Relaxed structures: P-3m1 TiTe2(0001) on Fm-3m NaF(100)

5 cells of TiTe2(0001) on 6 of NaF(100), with [1-100] along [011]; the film is strained by +2.0% and −1.9% in the plane and +0.2% along its normal. The learned potential PET-MAD placed the film on the substrate, for up to three pairs of terminations. DFT then relaxed up to 6 Å on each side of the interface, with the rest of the substrate held and the rest of the film rigid, and the same atoms of each slab alone.

The interface (48 F, 48 Na, 20 Te and 10 Ti atoms), relaxed in r2SCAN+rVV10:
126
Lattice="-6.4288 0 0 -3.2144 -9.6432 0 0 0 43.2" pbc="T T F"
Na -8.035 -8.039 7.008
Na -4.821 -8.039 7.008
F -6.427 -6.431 6.972
F -3.212 -6.431 6.972
Na -8.035 -4.824 7.008
Na -4.821 -4.824 7.008
F -6.427 -3.216 6.972
F -3.212 -3.216 6.972
Na -4.821 -1.61 7.008
Na -1.607 -1.61 7.008
F -6.427 -0.002 6.972
F -3.212 -0.002 6.972
Na -9.637 -9.64 9.283
Na -6.423 -9.64 9.283
F -8.028 -8.032 9.289
F -4.814 -8.032 9.289
Na -6.423 -6.426 9.283
Na -3.209 -6.426 9.283
F -8.028 -4.818 9.289
F -4.814 -4.818 9.289
Na -6.423 -3.212 9.283
Na -3.209 -3.212 9.283
F -4.814 -1.603 9.289
F -1.6 -1.603 9.289
Na -8.036 -8.036 11.577
Na -4.822 -8.036 11.577
F -6.429 -6.429 11.577
F -3.214 -6.429 11.577
Na -4.822 -4.822 11.577
Na -1.607 -4.822 11.577
F -6.429 -3.214 11.577
F -3.214 -3.214 11.577
Na -4.822 -1.607 11.577
Na -1.607 -1.607 11.577
F -3.214 0 11.577
F 0 0 11.577
F -8.036 -8.036 13.85
F -4.822 -8.036 13.85
Na -6.429 -6.429 13.85
Na -3.214 -6.429 13.85
F -4.822 -4.822 13.85
F -1.607 -4.822 13.85
Na -6.429 -3.214 13.85
Na -3.214 -3.214 13.85
F -4.822 -1.607 13.85
F -1.607 -1.607 13.85
Na -3.214 0 13.85
Na 0 0 13.85
Na -8.036 -8.036 16.123
Na -4.822 -8.036 16.123
F -6.429 -6.429 16.123
F -3.214 -6.429 16.123
Na -4.822 -4.822 16.123
Na -1.607 -4.822 16.123
F -6.429 -3.214 16.123
F -3.214 -3.214 16.123
Na -4.822 -1.607 16.123
Na -1.607 -1.607 16.123
F -3.214 0 16.123
F 0 0 16.123
Na -6.426 -9.641 18.41
F -8.034 -8.034 18.415
F -4.819 -8.035 18.415
Na -6.427 -6.427 18.408
Na -3.212 -6.427 18.41
F -8.034 -4.82 18.415
F -4.819 -4.82 18.415
Na -6.426 -3.212 18.408
Na -3.213 -3.213 18.411
F -4.818 -1.605 18.415
F -1.605 -1.606 18.415
Na -6.426 0.001 18.409
F -6.426 -9.64 20.705
Na -8.033 -8.034 20.701
Na -4.818 -8.034 20.7
F -6.425 -6.426 20.699
F -3.211 -6.428 20.705
Na -4.816 -4.82 20.702
Na -1.606 -4.819 20.7
F -6.424 -3.212 20.696
F -3.212 -3.212 20.708
Na -4.816 -1.605 20.701
Na -1.606 -1.606 20.7
F -6.425 0.001 20.699
Na -6.425 -9.636 22.982
F -8.032 -8.031 23.003
F -4.818 -8.034 23.003
Na -6.425 -6.422 22.965
Na -3.211 -6.428 22.983
F -8.031 -4.817 22.999
F -4.819 -4.819 23.006
Na -6.425 -3.211 22.955
Na -3.212 -3.211 22.992
F -4.819 -1.603 23.006
F -1.602 -1.605 23
Na -6.425 0 22.965
Te -3.157 -8.983 26.246
Te -6.371 -7.052 26.246
Te -3.153 -5.125 26.242
Te -6.374 -3.196 26.248
Te -3.153 -1.266 26.242
Ti -4.2 -3.194 27.947
Ti -7.416 -8.982 27.952
Ti -4.201 -7.05 27.952
Ti -7.417 -5.124 27.96
Ti -0.987 -1.264 27.959
Te -5.252 -8.976 29.647
Te -8.466 -7.053 29.647
Te -5.25 -5.12 29.647
Te -2.038 -3.193 29.648
Te -5.25 -1.266 29.647
Te -3.049 -8.975 32.915
Te -6.264 -7.046 32.915
Te -3.049 -5.118 32.915
Te -6.264 -3.189 32.915
Te -3.049 -1.261 32.915
Ti -7.317 -8.989 34.618
Ti -4.103 -7.061 34.618
Ti -7.317 -5.132 34.618
Ti -4.103 -3.203 34.618
Ti -0.888 -1.275 34.618
Te -5.154 -8.979 36.33
Te -8.369 -7.051 36.33
Te -5.154 -5.122 36.33
Te -1.94 -3.193 36.33
Te -5.154 -1.265 36.33

The strained slab of P-3m1 TiTe2(0001) alone (20 Te and 10 Ti atoms), relaxed in r2SCAN+rVV10:
30
Lattice="-6.4288 0 0 -3.2144 -9.6432 0 0 0 23.04" pbc="T T F"
Te -3.166 -8.982 6.49
Te -6.381 -7.054 6.49
Te -3.166 -5.125 6.49
Te -6.38 -3.196 6.49
Te -3.166 -1.268 6.49
Ti -7.428 -8.979 8.203
Ti -4.212 -7.05 8.202
Ti -7.425 -5.121 8.202
Ti -4.212 -3.193 8.202
Ti -0.999 -1.264 8.202
Te -5.261 -8.979 9.893
Te -8.476 -7.05 9.893
Te -5.261 -5.122 9.894
Te -2.047 -3.193 9.893
Te -5.261 -1.264 9.893
Te -3.071 -8.972 13.1
Te -6.286 -7.043 13.1
Te -3.071 -5.114 13.1
Te -6.286 -3.186 13.1
Te -3.071 -1.257 13.1
Ti -7.34 -8.986 14.804
Ti -4.125 -7.057 14.804
Ti -7.34 -5.128 14.804
Ti -4.125 -3.2 14.804
Ti -0.911 -1.271 14.804
Te -5.177 -8.976 16.516
Te -8.391 -7.047 16.516
Te -5.177 -5.118 16.516
Te -1.962 -3.19 16.516
Te -5.177 -1.261 16.516
